Relaxed crystal structures

TaNbRu2 (I4/mmm), relaxed in r2SCAN:
{"group": "I4/mmm", "cell": {"a": 4.313, "c": 6.771}, "sites": [["Ta", "2a", 0, 0, 0], ["Nb", "2b", 0, 0, 0.5], ["Ru", "4d", 0, 0.5, 0.25]]}

Rh2TaSn (I4/mmm), relaxed in r2SCAN:
{"group": "I4/mmm", "cell": {"a": 4.117, "c": 7.584}, "sites": [["Ta", "2a", 0, 0, 0], ["Sn", "2b", 0, 0, 0.5], ["Rh", "4d", 0, 0.5, 0.25]]}

Pt2CuIn (I4/mmm), relaxed in r2SCAN:
{"group": "I4/mmm", "cell": {"a": 4.065, "c": 7.461}, "sites": [["Cu", "2a", 0, 0, 0], ["In", "2b", 0, 0, 0.5], ["Pt", "4d", 0, 0.5, 0.25]]}

Pt2CuBe (Fm-3m), relaxed in PBEsol:
{"group": "Fm-3m", "cell": {"a": 5.82}, "sites": [["Pt", "8c", 0.25, 0.25, 0.25], ["Cu", "4a", 0, 0, 0], ["Be", "4b", 0.5, 0.5, 0.5]]}

Ir2TaGa (I4/mmm), relaxed in PBEsol:
{"group": "I4/mmm", "cell": {"a": 3.998, "c": 7.414}, "sites": [["Ta", "2a", 0, 0, 0], ["Ga", "2b", 0, 0, 0.5], ["Ir", "4d", 0, 0.5, 0.25]]}

Ir2NbGa (I4/mmm), relaxed in r2SCAN:
{"group": "I4/mmm", "cell": {"a": 4.018, "c": 7.442}, "sites": [["Nb", "2a", 0, 0, 0], ["Ga", "2b", 0, 0, 0.5], ["Ir", "4d", 0, 0.5, 0.25]]}

Rh2NbGa (I4/mmm), relaxed in PBEsol:
{"group": "I4/mmm", "cell": {"a": 3.974, "c": 7.337}, "sites": [["Nb", "2a", 0, 0, 0], ["Ga", "2b", 0, 0, 0.5], ["Rh", "4d", 0, 0.5, 0.25]]}

Pt2CuGe (I4/mmm), relaxed in r2SCAN:
{"group": "I4/mmm", "cell": {"a": 3.954, "c": 7.261}, "sites": [["Cu", "2a", 0, 0, 0], ["Ge", "2b", 0, 0, 0.5], ["Pt", "4d", 0, 0.5, 0.25]]}

Pt2PdGa (I4/mmm), relaxed in PBEsol:
{"group": "I4/mmm", "cell": {"a": 3.97, "c": 7.429}, "sites": [["Pd", "2a", 0, 0, 0], ["Ga", "2b", 0, 0, 0.5], ["Pt", "4d", 0, 0.5, 0.25]]}

Pt2ZnGa (I4/mmm), relaxed in r2SCAN:
{"group": "I4/mmm", "cell": {"a": 3.999, "c": 7.206}, "sites": [["Zn", "2a", 0, 0, 0], ["Ga", "2b", 0, 0, 0.5], ["Pt", "4d", 0, 0.5, 0.25]]}

Ir2MoGa (I4/mmm), relaxed in PBEsol:
{"group": "I4/mmm", "cell": {"a": 3.916, "c": 7.481}, "sites": [["Mo", "2a", 0, 0, 0], ["Ga", "2b", 0, 0, 0.5], ["Ir", "4d", 0, 0.5, 0.25]]}

NbIr2Zn (I4/mmm), relaxed in r2SCAN:
{"group": "I4/mmm", "cell": {"a": 4.071, "c": 7.169}, "sites": [["Nb", "2a", 0, 0, 0], ["Zn", "2b", 0, 0, 0.5], ["Ir", "4d", 0, 0.5, 0.25]]}

Pt2CuGa (Pmmn), relaxed in r2SCAN:
{"group": "Pmmn", "origin": 2, "cell": {"a": 5.658, "b": 4.417, "c": 4.468}, "sites": [["Ga", "2a", 0.25, 0.25, 0.7175], ["Cu", "2b", 0.25, 0.75, 0.2799], ["Pt", "4f", -0.0001, 0.25, 0.2207]]}
